Relaxed structures from a DFT study of the reaction O-H* + Si(OEt)4 → O-Si(OEt)3* + EtOH (first ligand exchange) on amorphous SiO2 with 4.1 OH per nm²

They can include metastable forms and reference structures, such as a clean host or a free molecule. Learned potentials proposed many of the starting structures, and made any amorphous part.

A slab (C8H32O64Si30), relaxed in r2SCAN+rVV10 with the first 34 atoms held:
134
Lattice="12.0481 0 0 -0.1842 12.0409 0 0 0 30" pbc="T T F"
H 6.495 8.504 6
H 1.397 2.37 6.221
H 5.891 4.253 6.189
H 11.44 11.547 6.235
O 0.269 11.591 6.618
O 0.771 2.226 6.933
O 8.161 3.645 7.092
H 10.633 4.226 7.212
Si 6.606 3.958 7.436
Si 6.571 8.685 7.449
Si 0.771 0.764 7.654
O 7.192 10.182 7.744
H 2.94 4.14 7.884
Si 9.444 3.98 8.027
O 5.941 2.668 8.148
O 7.549 7.546 8.092
O 5.076 8.57 8.086
O 2.237 0.405 8.21
O 6.488 5.182 8.481
O 9.145 0.083 8.704
O 11.695 0.874 8.784
O 9.067 5.368 8.81
O 3.884 10.753 8.875
O 9.703 2.679 8.951
Si 7.654 6.183 8.968
Si 7.948 10.878 9.001
Si 3.326 0.06 9.346
Si 10.2 1.178 9.301
Si 4.285 9.267 9.312
O 8.806 9.659 9.647
O 2.968 8.441 9.835
O 6.863 11.426 10.101
O 5.329 9.28 10.562
O 2.308 11.819 10.685
Si 3.011 4.29 9.328
O 2.995 5.886 9.463
O 4.47 1.165 9.662
Si 5.364 2.516 9.668
O 4.383 3.749 9.989
O 1.805 3.569 10.14
O 7.32 6.415 10.537
Si 2.839 7.02 10.57
O 6.53 2.625 10.803
O 10.352 1.095 10.902
Si 9.195 9.475 11.218
O 1.396 6.796 11.277
O 11.731 3.273 11.546
O 10.675 10.008 11.519
O 4.13 7.024 11.569
Si 1.297 3.308 11.658
O 9.002 7.958 11.708
Si 7.107 11.491 11.705
O 9.044 3.181 11.775
Si 10.454 2.361 11.919
Si 4.964 8.392 11.904
O 7.969 0.861 12.028
Si 7.613 2.432 11.998
Si 7.66 7.079 11.964
Si 2.012 0.282 12.141
O 8.168 10.353 12.105
O 1.956 1.918 12.221
O 0.338 11.79 12.388
O 6.406 7.988 12.489
O 1.703 4.579 12.611
Si 1.176 6.121 12.746
O 5.865 11.338 12.733
O 3.976 9.251 12.844
Si 11.415 10.59 12.833
O 7.941 6.048 13.17
O 2.775 11.621 13.263
O 10.725 1.837 13.411
O 11.722 6.135 13.363
O 0.222 9.332 13.386
O 7.116 2.757 13.505
O 1.968 7.187 13.699
H 3.644 3.249 13.897
Si 3.38 10.27 13.946
O 10.367 11.25 13.9
H 5.58 4.786 13.98
H 4.08 5.727 13.955
Si 1.172 8.454 14.368
Si 5.954 11.292 14.383
Si 10.304 0.726 14.511
C 4.677 5.031 14.543
H 8.033 10.472 14.576
Si 8.261 6.468 14.723
O 9.719 7.2 14.724
O 8.731 0.955 14.809
C 3.904 3.766 14.824
Si 7.375 1.865 14.867
Si 11.206 6.598 14.858
O 2.295 9.494 14.879
O 7.136 10.287 14.877
O 4.576 10.677 14.936
O 6.208 0.747 14.962
H 7.053 8.342 15.137
H 4.502 3.08 15.436
O 7.132 7.406 15.373
O 0.168 7.754 15.434
O 2.672 4.087 15.51
H 4.972 5.532 15.467
O 8.384 5.118 15.628
H 1.796 11.776 15.744
O 11.114 0.921 15.878
H -0.009 1.246 15.91
H 9.307 4.953 15.903
O 11.086 5.338 15.86
H 7.567 3.729 16.032
O 1.62 1.666 16.243
O 7.261 2.804 16.154
H 11.855 4.871 16.269
H 3.38 0.573 16.433
C 2.302 0.422 16.525
Si 2.127 3.152 16.706
O 0.787 3.948 17.219
H 4.506 4.501 17.55
O 3.234 2.886 17.857
C 1.744 11.926 17.884
H 2.224 10.957 18.035
H 0.663 11.787 17.957
H 11.913 2.329 18.146
H 11.004 3.838 18.108
C -0.053 3.412 18.27
H 5.836 2.562 18.355
C 4.139 3.877 18.37
H 2.26 0.561 18.672
C 5.283 3.18 19.063
H 3.59 4.523 19.064
H 5.97 3.919 19.48
C 0.481 3.781 19.634
H 0.587 4.863 19.722
H 1.452 3.317 19.812
H 4.914 2.552 19.875
H 11.837 3.438 20.405

A slab (C8H32O64Si30), relaxed in r2SCAN+rVV10 with the first 34 atoms held:
134
Lattice="12.0481 0 0 -0.1842 12.0409 0 0 0 30" pbc="T T F"
H 6.495 8.504 6
H 1.397 2.37 6.221
H 5.891 4.253 6.189
H 11.44 11.547 6.235
O 0.269 11.591 6.618
O 0.771 2.226 6.933
O 8.161 3.645 7.092
H 10.633 4.226 7.212
Si 6.606 3.958 7.436
Si 6.571 8.685 7.449
Si 0.771 0.764 7.654
O 7.192 10.182 7.744
H 2.94 4.14 7.884
Si 9.444 3.98 8.027
O 5.941 2.668 8.148
O 7.549 7.546 8.092
O 5.076 8.57 8.086
O 2.237 0.405 8.21
O 6.488 5.182 8.481
O 9.145 0.083 8.704
O 11.695 0.874 8.784
O 9.067 5.368 8.81
O 3.884 10.753 8.875
O 9.703 2.679 8.951
Si 7.654 6.183 8.968
Si 7.948 10.878 9.001
Si 3.326 0.06 9.346
Si 10.2 1.178 9.301
Si 4.285 9.267 9.312
O 8.806 9.659 9.647
O 2.968 8.441 9.835
O 6.863 11.426 10.101
O 5.329 9.28 10.562
O 2.308 11.819 10.685
Si 3.011 4.291 9.33
O 2.995 5.887 9.468
O 4.47 1.166 9.662
Si 5.365 2.516 9.668
O 4.384 3.749 9.989
O 1.806 3.57 10.142
O 7.316 6.415 10.535
Si 2.84 7.021 10.575
O 6.531 2.626 10.804
O 10.354 1.094 10.902
Si 9.195 9.472 11.217
O 1.398 6.799 11.285
O 11.732 3.272 11.548
O 10.678 9.999 11.511
O 4.129 7.026 11.576
Si 1.298 3.309 11.661
O 8.999 7.956 11.707
Si 7.109 11.491 11.705
O 9.048 3.18 11.776
Si 10.457 2.357 11.92
Si 4.963 8.395 11.905
O 7.974 0.862 12.024
Si 7.616 2.432 11.997
Si 7.655 7.08 11.962
Si 2.011 0.283 12.141
O 8.171 10.355 12.104
O 1.957 1.918 12.222
O 0.336 11.789 12.375
O 6.406 7.995 12.488
O 1.701 4.578 12.617
O 5.869 11.344 12.736
Si 1.175 6.12 12.751
O 3.976 9.257 12.846
Si 11.425 10.581 12.82
O 7.928 6.049 13.17
O 2.767 11.623 13.269
O 10.73 1.826 13.41
O 11.718 6.14 13.361
O 0.242 9.327 13.364
O 7.125 2.753 13.507
O 1.97 7.177 13.712
H 3.62 3.281 13.941
Si 3.378 10.273 13.948
O 10.38 11.234 13.894
H 5.571 4.76 14.205
H 4.099 5.744 14.234
Si 1.175 8.452 14.366
Si 5.955 11.298 14.387
Si 10.316 0.708 14.505
H 8.032 10.478 14.593
Si 8.246 6.484 14.72
O 9.702 7.224 14.707
O 8.742 0.931 14.801
C 4.663 4.979 14.77
Si 11.187 6.615 14.848
Si 7.397 1.858 14.865
C 3.847 3.719 14.916
O 2.297 9.491 14.882
O 7.131 10.287 14.88
O 4.573 10.687 14.937
O 6.219 0.751 14.97
H 7.04 8.358 15.131
O 7.114 7.42 15.364
O 0.154 7.766 15.426
H 4.399 2.971 15.499
O 2.587 4.017 15.56
O 8.375 5.142 15.634
H 4.952 5.383 15.742
O 11.122 0.902 15.875
H 0.022 1.141 15.912
H 9.307 4.989 15.898
O 11.042 5.365 15.855
H 7.607 3.734 16.011
H 2.03 11.669 15.96
O 7.324 2.803 16.15
H 11.784 4.83 16.237
O 1.675 1.553 16.308
C 2.393 0.372 16.733
H 3.462 0.592 16.763
Si 2.024 3.087 16.752
O 0.599 3.805 17.129
H 10.75 3.449 17.795
H 5.654 3.484 17.767
H 3.625 4.964 17.891
O 3.038 2.967 18.009
H 0.635 11.701 18.014
C 11.768 3.265 18.144
C 1.704 11.916 18.066
H 11.901 2.181 18.195
H 2.225 10.994 18.332
C 3.744 4.098 18.552
C 5.201 3.75 18.722
H 2.071 0.612 18.849
H 5.743 4.604 19.134
H 5.315 2.904 19.401
H 11.928 5.005 19.4
C -0.022 3.922 19.478
H 3.282 4.345 19.512
H 0.978 3.685 19.841
H 11.302 3.563 20.212

A slab (C8H32O64Si30), relaxed in r2SCAN+rVV10 with the first 34 atoms held:
134
Lattice="12.0481 0 0 -0.1842 12.0409 0 0 0 30" pbc="T T F"
H 6.495 8.504 6
H 1.397 2.37 6.221
H 5.891 4.253 6.189
H 11.44 11.547 6.235
O 0.269 11.591 6.618
O 0.771 2.226 6.933
O 8.161 3.645 7.092
H 10.633 4.226 7.212
Si 6.606 3.958 7.436
Si 6.571 8.685 7.449
Si 0.771 0.764 7.654
O 7.192 10.182 7.744
H 2.94 4.14 7.884
Si 9.444 3.98 8.027
O 5.941 2.668 8.148
O 7.549 7.546 8.092
O 5.076 8.57 8.086
O 2.237 0.405 8.21
O 6.488 5.182 8.481
O 9.145 0.083 8.704
O 11.695 0.874 8.784
O 9.067 5.368 8.81
O 3.884 10.753 8.875
O 9.703 2.679 8.951
Si 7.654 6.183 8.968
Si 7.948 10.878 9.001
Si 3.326 0.06 9.346
Si 10.2 1.178 9.301
Si 4.285 9.267 9.312
O 8.806 9.659 9.647
O 2.968 8.441 9.835
O 6.863 11.426 10.101
O 5.329 9.28 10.562
O 2.308 11.819 10.685
Si 3.015 4.288 9.328
O 2.991 5.883 9.474
O 4.469 1.166 9.66
Si 5.365 2.514 9.67
O 4.389 3.751 9.989
O 1.811 3.551 10.126
O 7.314 6.413 10.535
Si 2.835 7.024 10.575
O 6.52 2.609 10.821
O 10.349 1.096 10.901
Si 9.192 9.467 11.218
O 1.387 6.812 11.277
O 11.723 3.291 11.514
O 10.673 9.989 11.522
Si 1.29 3.308 11.642
O 4.122 7.031 11.579
O 9.034 3.187 11.748
O 8.995 7.951 11.709
Si 7.107 11.488 11.705
Si 10.448 2.38 11.894
Si 4.958 8.399 11.909
Si 7.615 2.427 12.008
Si 7.651 7.075 11.965
Si 1.998 0.278 12.139
O 7.973 0.854 12.05
O 8.166 10.349 12.103
O 1.929 1.912 12.215
O 0.326 11.774 12.374
O 6.4 7.988 12.49
O 1.702 4.583 12.584
Si 1.171 6.121 12.737
O 5.86 11.33 12.725
Si 11.411 10.577 12.835
O 3.975 9.262 12.854
O 7.933 6.043 13.169
O 2.755 11.624 13.271
O 10.72 1.865 13.387
O 11.717 6.118 13.356
O 0.21 9.323 13.404
O 7.16 2.756 13.527
O 1.96 7.179 13.702
H 3.633 3.082 13.822
O 10.35 11.249 13.886
H 5.504 4.647 13.981
H 4.006 5.587 13.955
Si 3.367 10.277 13.957
Si 1.165 8.444 14.382
Si 5.962 11.278 14.374
Si 10.364 0.733 14.483
C 4.591 4.874 14.536
H 8.027 10.417 14.539
Si 8.247 6.457 14.726
O 9.713 7.178 14.738
C 3.824 3.593 14.768
O 8.822 1.015 14.891
Si 7.422 1.867 14.892
Si 11.2 6.57 14.853
O 2.291 9.487 14.887
O 7.13 10.25 14.855
O 4.569 10.701 14.938
O 6.282 0.722 14.955
H 7.036 8.332 15.128
H 4.401 2.917 15.406
O 2.533 3.843 15.364
O 7.116 7.396 15.369
O 0.161 7.723 15.436
H 4.88 5.35 15.475
O 8.355 5.108 15.631
O 11.395 0.85 15.715
H 2.911 1.081 15.818
O 11.058 5.299 15.839
H 11.78 1.717 15.932
H 9.279 4.934 15.897
H 7.528 3.724 16.072
H 11.729 4.632 16.095
O 7.248 2.792 16.182
H 3.091 6.735 16.238
O 0.478 3.215 16.836
H 4.271 0.861 16.92
C 3.193 1.027 16.877
Si 2.116 3.524 16.894
H 2.552 10.992 17.148
H 9.944 2.595 17.243
C 3.24 6.91 17.304
H 1.364 0.022 17.439
H 4.132 7.529 17.426
O 2.939 2.285 17.525
C 2.258 11.954 17.57
H 4.282 5.051 17.672
H 2.377 7.454 17.691
O 2.225 4.795 17.887
H 10.189 4.201 17.971
C 3.404 5.597 18.036
C 11.899 2.891 18.121
C 10.412 3.139 18.065
H 0.065 1.84 18.326
H 2.49 11.95 18.636
H 0.319 3.501 18.896
H 9.958 2.781 18.991
H 3.545 5.759 19.107

A slab (C8H32O64Si30), relaxed in r2SCAN+rVV10 with the first 34 atoms held:
134
Lattice="12.0481 0 0 -0.1842 12.0409 0 0 0 30" pbc="T T F"
H 6.495 8.504 6
H 1.397 2.37 6.221
H 5.891 4.253 6.189
H 11.44 11.547 6.236
O 0.269 11.59 6.618
O 0.771 2.226 6.933
O 8.161 3.645 7.092
H 10.634 4.226 7.212
Si 6.606 3.958 7.436
Si 6.571 8.685 7.449
Si 0.771 0.764 7.654
O 7.192 10.182 7.744
H 2.94 4.14 7.884
Si 9.444 3.98 8.027
O 5.941 2.668 8.148
O 7.549 7.546 8.092
O 5.076 8.57 8.086
O 2.237 0.405 8.21
O 6.488 5.182 8.481
O 9.145 0.083 8.704
O 11.695 0.874 8.784
O 9.067 5.368 8.81
O 3.884 10.753 8.875
O 9.703 2.679 8.951
Si 7.654 6.183 8.968
Si 7.948 10.878 9
Si 3.326 0.06 9.346
Si 10.2 1.178 9.301
Si 4.285 9.267 9.312
O 8.806 9.659 9.647
O 2.968 8.441 9.835
O 6.863 11.426 10.101
O 5.329 9.28 10.562
O 2.308 11.819 10.685
Si 3.018 4.292 9.329
O 3.022 5.889 9.455
O 4.471 1.163 9.659
Si 5.368 2.512 9.67
O 4.385 3.743 9.991
O 1.806 3.593 10.151
O 7.318 6.417 10.536
Si 2.853 7.018 10.565
O 6.528 2.614 10.812
O 10.344 1.09 10.902
Si 9.196 9.467 11.214
O 1.401 6.791 11.254
O 11.722 3.27 11.54
O 10.682 9.99 11.493
O 4.13 7.027 11.578
Si 1.288 3.309 11.662
O 9.001 7.954 11.713
Si 7.106 11.485 11.706
O 9.038 3.176 11.774
Si 10.447 2.357 11.918
Si 4.963 8.398 11.909
Si 7.608 2.429 12.013
Si 7.657 7.076 11.966
Si 2.002 0.283 12.139
O 7.961 0.854 12.051
O 8.173 10.351 12.101
O 1.947 1.919 12.219
O 0.325 11.791 12.364
O 6.405 7.987 12.494
O 1.672 4.582 12.631
Si 1.157 6.134 12.719
O 5.862 11.314 12.728
O 3.971 9.256 12.848
Si 11.415 10.582 12.806
O 7.944 6.037 13.165
O 11.695 6.177 13.313
O 2.754 11.622 13.269
O 10.719 1.829 13.408
O 0.232 9.331 13.358
O 7.128 2.759 13.523
O 1.956 7.175 13.694
Si 3.369 10.276 13.95
O 10.339 11.224 13.853
Si 1.166 8.457 14.354
Si 5.956 11.27 14.379
Si 10.324 0.69 14.49
H 8.016 10.394 14.535
Si 8.257 6.421 14.727
Si 11.198 6.599 14.828
O 9.702 7.181 14.754
O 8.776 0.991 14.858
Si 7.388 1.86 14.879
H 2.606 4.49 14.871
O 2.291 9.485 14.878
O 7.122 10.243 14.866
O 4.565 10.687 14.939
O 6.246 0.719 14.953
H 7.007 8.256 15.154
O 7.106 7.322 15.391
O 0.153 7.758 15.414
O 8.412 5.06 15.608
O 11.299 0.721 15.76
O 11.156 5.301 15.794
H 9.336 4.881 15.864
C 2.691 4.368 15.95
H -0.068 4.787 15.965
H 3.391 3.55 16.141
H 7.544 3.704 16.067
H 2.124 1.185 16.172
O 7.244 2.778 16.179
H 4.1 5.962 16.185
H 11.392 1.509 16.335
O 1.374 3.962 16.41
H 2.422 6.439 16.479
C 3.152 5.64 16.621
H 3.662 0.936 17.013
C 2.579 0.973 17.148
H 2.151 10.887 17.051
O 11.706 2.59 17.64
H 3.302 5.489 17.692
C 1.87 11.713 17.706
Si 1.183 3.171 17.838
H 0.782 11.732 17.777
H 9.042 2.614 17.933
O 2.315 2.052 18.066
H 10.829 0.985 18.578
H 11.679 5.296 18.571
H 2.291 11.53 18.696
C 10.954 2.056 18.757
C 9.618 2.75 18.849
H 1.119 6.174 18.936
H 9.746 3.82 19.028
O 1.269 4.131 19.136
C 0.493 5.333 19.249
H 11.535 2.183 19.676
H 9.038 2.333 19.674
C 0.04 5.503 20.679
H 11.529 6.434 20.788
H 11.445 4.676 20.982
H 0.9 5.532 21.348

A slab (C6H26O63Si30), relaxed in r2SCAN+rVV10 with the first 34 atoms held:
125
Lattice="12.0481 0 0 -0.1842 12.0409 0 0 0 30" pbc="T T F"
H 6.495 8.504 6
H 1.397 2.37 6.221
H 5.891 4.253 6.189
H 11.44 11.547 6.235
O 0.269 11.591 6.618
O 0.771 2.226 6.933
O 8.161 3.645 7.092
H 10.633 4.226 7.212
Si 6.606 3.958 7.436
Si 6.571 8.685 7.449
Si 0.771 0.764 7.654
O 7.192 10.182 7.744
H 2.94 4.14 7.884
Si 9.444 3.98 8.027
O 5.941 2.668 8.148
O 7.549 7.546 8.092
O 5.076 8.57 8.086
O 2.237 0.405 8.21
O 6.488 5.182 8.481
O 9.145 0.083 8.704
O 11.695 0.874 8.784
O 9.067 5.368 8.81
O 3.884 10.753 8.875
O 9.703 2.679 8.951
Si 7.654 6.183 8.968
Si 7.948 10.878 9.001
Si 3.326 0.06 9.346
Si 10.2 1.178 9.301
Si 4.285 9.267 9.312
O 8.806 9.659 9.647
O 2.968 8.441 9.835
O 6.863 11.426 10.101
O 5.329 9.28 10.562
O 2.308 11.819 10.685
Si 3.018 4.3 9.327
O 3.026 5.897 9.454
O 4.472 1.163 9.659
Si 5.365 2.513 9.668
O 4.383 3.745 9.989
O 1.802 3.611 10.145
O 7.322 6.416 10.537
Si 2.853 7.019 10.57
O 6.526 2.617 10.81
O 10.354 1.1 10.901
Si 9.197 9.474 11.216
O 1.409 6.775 11.273
O 11.731 3.291 11.54
O 10.682 9.998 11.51
O 4.134 7.031 11.579
Si 1.3 3.315 11.659
O 9.003 7.959 11.71
Si 7.109 11.495 11.704
O 9.04 3.19 11.754
Si 10.452 2.379 11.9
Si 4.965 8.401 11.911
O 7.971 0.864 12.042
Si 7.614 2.438 12.003
Si 7.659 7.082 11.965
Si 2.009 0.284 12.142
O 8.176 10.361 12.103
O 1.955 1.916 12.182
O 0.337 11.779 12.384
O 6.411 7.998 12.488
O 1.708 4.567 12.643
Si 1.187 6.115 12.744
O 5.864 11.334 12.725
Si 11.42 10.578 12.824
O 3.982 9.257 12.86
O 7.945 6.055 13.173
O 2.776 11.623 13.258
O 10.714 1.852 13.393
O 11.73 6.113 13.362
O 0.207 9.316 13.398
O 7.146 2.769 13.517
O 1.97 7.181 13.703
O 10.356 11.242 13.88
Si 3.374 10.281 13.955
H 3.338 2.347 14.37
Si 1.171 8.446 14.376
Si 5.956 11.292 14.376
Si 10.32 0.72 14.471
H 8.017 10.421 14.495
Si 8.255 6.477 14.727
O 9.727 7.19 14.74
O 6.248 0.744 14.947
O 8.777 0.985 14.854
Si 7.401 1.875 14.877
Si 11.208 6.57 14.854
O 2.285 9.499 14.882
O 7.135 10.277 14.858
O 4.57 10.702 14.942
H 7.045 8.359 15.121
O 1.597 1.751 15.227
C 2.796 2.549 15.295
H 2.507 3.605 15.287
O 7.133 7.425 15.365
O 0.174 7.72 15.437
O 8.36 5.132 15.64
O 11.26 0.88 15.761
H 9.284 4.968 15.911
O 11.064 5.308 15.854
H 7.545 3.739 16.044
H 11.669 4.559 16.044
O 7.282 2.803 16.171
Si 0.5 1.627 16.407
H 3.938 1.179 16.504
C 3.655 2.233 16.497
H 4.576 2.818 16.454
H 11.816 10.493 16.736
H 2.07 11.474 16.828
O 0.118 3.136 16.927
H 3.142 2.467 17.431
H 9.557 3.081 17.649
O 0.978 0.81 17.717
H 0.848 9.476 17.694
C 0.359 10.451 17.652
C 1.397 11.549 17.689
C 11.617 3.377 18.248
H 11.561 4.462 18.348
H 10.318 1.655 18.364
C 10.255 2.744 18.416
H 11.727 10.535 18.501
H 2.007 11.478 18.591
H 0.277 2.995 18.984
H 9.843 3.012 19.39

A slab (C6H26O63Si30), relaxed in r2SCAN+rVV10 with the first 34 atoms held:
125
Lattice="12.0481 0 0 -0.1842 12.0409 0 0 0 30" pbc="T T F"
H 6.495 8.504 6
H 1.397 2.37 6.221
H 5.891 4.253 6.189
H 11.44 11.547 6.235
O 0.269 11.591 6.618
O 0.771 2.226 6.933
O 8.161 3.645 7.092
H 10.633 4.226 7.212
Si 6.606 3.958 7.436
Si 6.571 8.685 7.449
Si 0.771 0.764 7.654
O 7.192 10.182 7.744
H 2.94 4.14 7.884
Si 9.444 3.98 8.027
O 5.941 2.668 8.148
O 7.549 7.546 8.092
O 5.076 8.57 8.086
O 2.237 0.405 8.21
O 6.488 5.182 8.481
O 9.145 0.083 8.704
O 11.695 0.874 8.784
O 9.067 5.368 8.81
O 3.884 10.753 8.875
O 9.703 2.679 8.951
Si 7.654 6.183 8.968
Si 7.948 10.878 9.001
Si 3.326 0.06 9.346
Si 10.2 1.178 9.301
Si 4.285 9.267 9.312
O 8.806 9.659 9.647
O 2.968 8.441 9.835
O 6.863 11.426 10.101
O 5.329 9.28 10.562
O 2.308 11.819 10.685
Si 3.017 4.303 9.327
O 3.026 5.899 9.457
O 4.472 1.162 9.659
Si 5.363 2.514 9.668
O 4.38 3.744 9.989
O 1.796 3.618 10.144
O 7.321 6.417 10.537
Si 2.851 7.021 10.573
O 6.522 2.617 10.814
O 10.356 1.103 10.901
Si 9.195 9.475 11.217
O 1.408 6.779 11.28
O 11.731 3.295 11.543
O 10.678 10.001 11.514
O 4.131 7.034 11.584
O 9.038 3.195 11.745
Si 1.3 3.319 11.659
O 9.002 7.96 11.71
Si 7.109 11.498 11.705
Si 10.45 2.384 11.897
Si 4.964 8.402 11.912
O 7.975 0.865 12.041
Si 7.615 2.439 12.003
Si 7.659 7.082 11.965
Si 2.004 0.287 12.138
O 8.172 10.361 12.104
O 1.96 1.919 12.167
O 0.33 11.79 12.379
O 6.411 7.998 12.488
O 1.713 4.569 12.644
O 5.864 11.346 12.728
Si 1.187 6.115 12.751
Si 11.421 10.584 12.824
O 3.985 9.265 12.859
O 7.945 6.056 13.173
O 2.763 11.626 13.262
O 10.701 1.858 13.391
O 11.734 6.114 13.377
O 0.22 9.326 13.389
O 7.156 2.769 13.519
O 1.973 7.183 13.707
O 10.361 11.246 13.885
Si 3.373 10.286 13.953
H 3.369 2.248 14.265
Si 1.174 8.452 14.373
Si 5.954 11.303 14.379
Si 10.326 0.726 14.472
H 8.019 10.438 14.523
Si 8.257 6.482 14.727
O 9.726 7.201 14.736
O 8.785 0.985 14.872
Si 7.408 1.88 14.883
Si 11.208 6.585 14.865
O 2.292 9.499 14.883
O 7.129 10.284 14.863
O 4.566 10.716 14.94
O 6.251 0.753 14.955
O 1.543 1.96 15.104
H 7.041 8.36 15.119
C 2.942 2.274 15.268
H 2.689 4.414 15.323
O 7.132 7.427 15.365
O 0.172 7.743 15.437
O 8.367 5.139 15.641
O 11.292 0.9 15.744
H 3.42 1.483 15.853
C 3.171 3.626 15.905
H 4.243 3.832 15.939
H 9.291 4.986 15.923
O 11.061 5.338 15.882
H 7.554 3.748 16.045
H 11.661 4.589 16.089
O 7.286 2.812 16.173
Si 0.523 1.711 16.333
O 0.064 3.16 16.944
H 2.787 3.658 16.926
H 0.63 10.997 16.85
H 2.325 11.508 16.872
C 1.383 11.546 17.428
O 1.16 0.876 17.564
H 9.506 2.921 17.655
H 10.344 1.513 18.316
C 11.546 3.309 18.269
C 10.223 2.593 18.409
H 11.429 4.383 18.416
H 1.878 9.903 18.708
C 1.548 10.939 18.798
H 0.228 2.937 18.991
H 0.604 10.959 19.343
H 9.798 2.802 19.393
H 2.293 11.492 19.371

A slab (C6H26O63Si30), relaxed in r2SCAN+rVV10 with the first 34 atoms held:
125
Lattice="12.0481 0 0 -0.1842 12.0409 0 0 0 30" pbc="T T F"
H 6.495 8.504 6
H 1.397 2.37 6.221
H 5.891 4.253 6.189
H 11.44 11.547 6.235
O 0.269 11.591 6.618
O 0.771 2.226 6.933
O 8.161 3.645 7.092
H 10.633 4.226 7.212
Si 6.606 3.958 7.436
Si 6.571 8.685 7.449
Si 0.771 0.764 7.654
O 7.192 10.182 7.744
H 2.94 4.14 7.884
Si 9.444 3.98 8.027
O 5.941 2.668 8.148
O 7.549 7.546 8.092
O 5.076 8.57 8.086
O 2.237 0.405 8.21
O 6.488 5.182 8.481
O 9.145 0.083 8.704
O 11.695 0.874 8.784
O 9.067 5.368 8.81
O 3.884 10.753 8.875
O 9.703 2.679 8.951
Si 7.654 6.183 8.968
Si 7.948 10.878 9.001
Si 3.326 0.06 9.346
Si 10.2 1.178 9.301
Si 4.285 9.267 9.312
O 8.806 9.659 9.647
O 2.968 8.441 9.835
O 6.863 11.426 10.101
O 5.329 9.28 10.562
O 2.308 11.819 10.685
Si 3.014 4.301 9.329
O 3.007 5.896 9.47
O 4.471 1.164 9.659
Si 5.364 2.515 9.67
O 4.382 3.748 9.988
O 1.799 3.604 10.143
O 7.319 6.416 10.536
Si 2.843 7.025 10.582
O 6.519 2.613 10.82
O 10.356 1.102 10.9
Si 9.199 9.471 11.214
O 1.4 6.793 11.296
O 11.724 3.304 11.534
O 10.685 9.993 11.506
O 4.127 7.035 11.586
Si 1.292 3.319 11.658
O 9.003 7.957 11.706
Si 7.114 11.494 11.704
O 9.036 3.192 11.75
Si 10.45 2.385 11.894
Si 4.963 8.403 11.911
O 7.98 0.861 12.042
Si 7.614 2.433 12.008
Si 7.657 7.082 11.963
Si 2.009 0.289 12.139
O 8.18 10.359 12.103
O 1.943 1.918 12.178
O 0.338 11.782 12.381
O 6.41 8 12.486
O 1.705 4.574 12.636
O 5.872 11.337 12.73
Si 1.181 6.118 12.764
Si 11.427 10.574 12.817
O 3.982 9.268 12.856
O 7.94 6.055 13.171
O 2.77 11.635 13.267
O 10.718 1.852 13.382
O 11.734 6.106 13.407
O 0.226 9.316 13.38
O 7.162 2.754 13.529
O 1.971 7.177 13.728
H 3.667 2.899 13.838
O 10.364 11.235 13.875
Si 3.379 10.291 13.953
Si 1.176 8.457 14.38
Si 5.974 11.281 14.379
Si 10.351 0.717 14.463
H 8.029 10.393 14.493
Si 8.249 6.489 14.724
O 9.714 7.219 14.727
O 7.144 10.25 14.85
O 8.821 0.993 14.886
Si 7.432 1.867 14.891
C 3.772 2.86 14.922
Si 11.195 6.604 14.883
O 2.293 9.509 14.882
O 4.578 10.709 14.939
O 6.3 0.719 14.972
H 7.037 8.366 15.119
H 4.074 1.853 15.209
H 4.566 3.549 15.219
O 1.438 2.308 15.255
H 2.158 4.239 15.302
O 7.117 7.43 15.356
O 0.165 7.761 15.445
C 2.485 3.24 15.605
O 8.358 5.145 15.638
O 11.35 0.867 15.714
H 9.279 5.013 15.94
O 11.023 5.392 15.932
H 7.562 3.741 16.045
O 7.306 2.803 16.179
H 11.563 4.616 16.199
Si 0.416 1.816 16.412
H 2.183 11.835 16.528
H 2.624 3.248 16.692
H 0.028 10.597 16.854
O 11.807 3.169 17.058
C 1.67 11.849 17.496
O 1.118 1.034 17.637
H 1.364 9.73 17.621
C 0.77 10.644 17.652
H 9.26 2.532 17.757
H 2.438 11.863 18.272
H 10.323 1.271 18.409
C 11.21 3.238 18.374
C 10.022 2.316 18.507
H 10.917 4.281 18.506
H 0.244 10.684 18.608
H 11.983 2.999 19.107
H 9.572 2.442 19.494
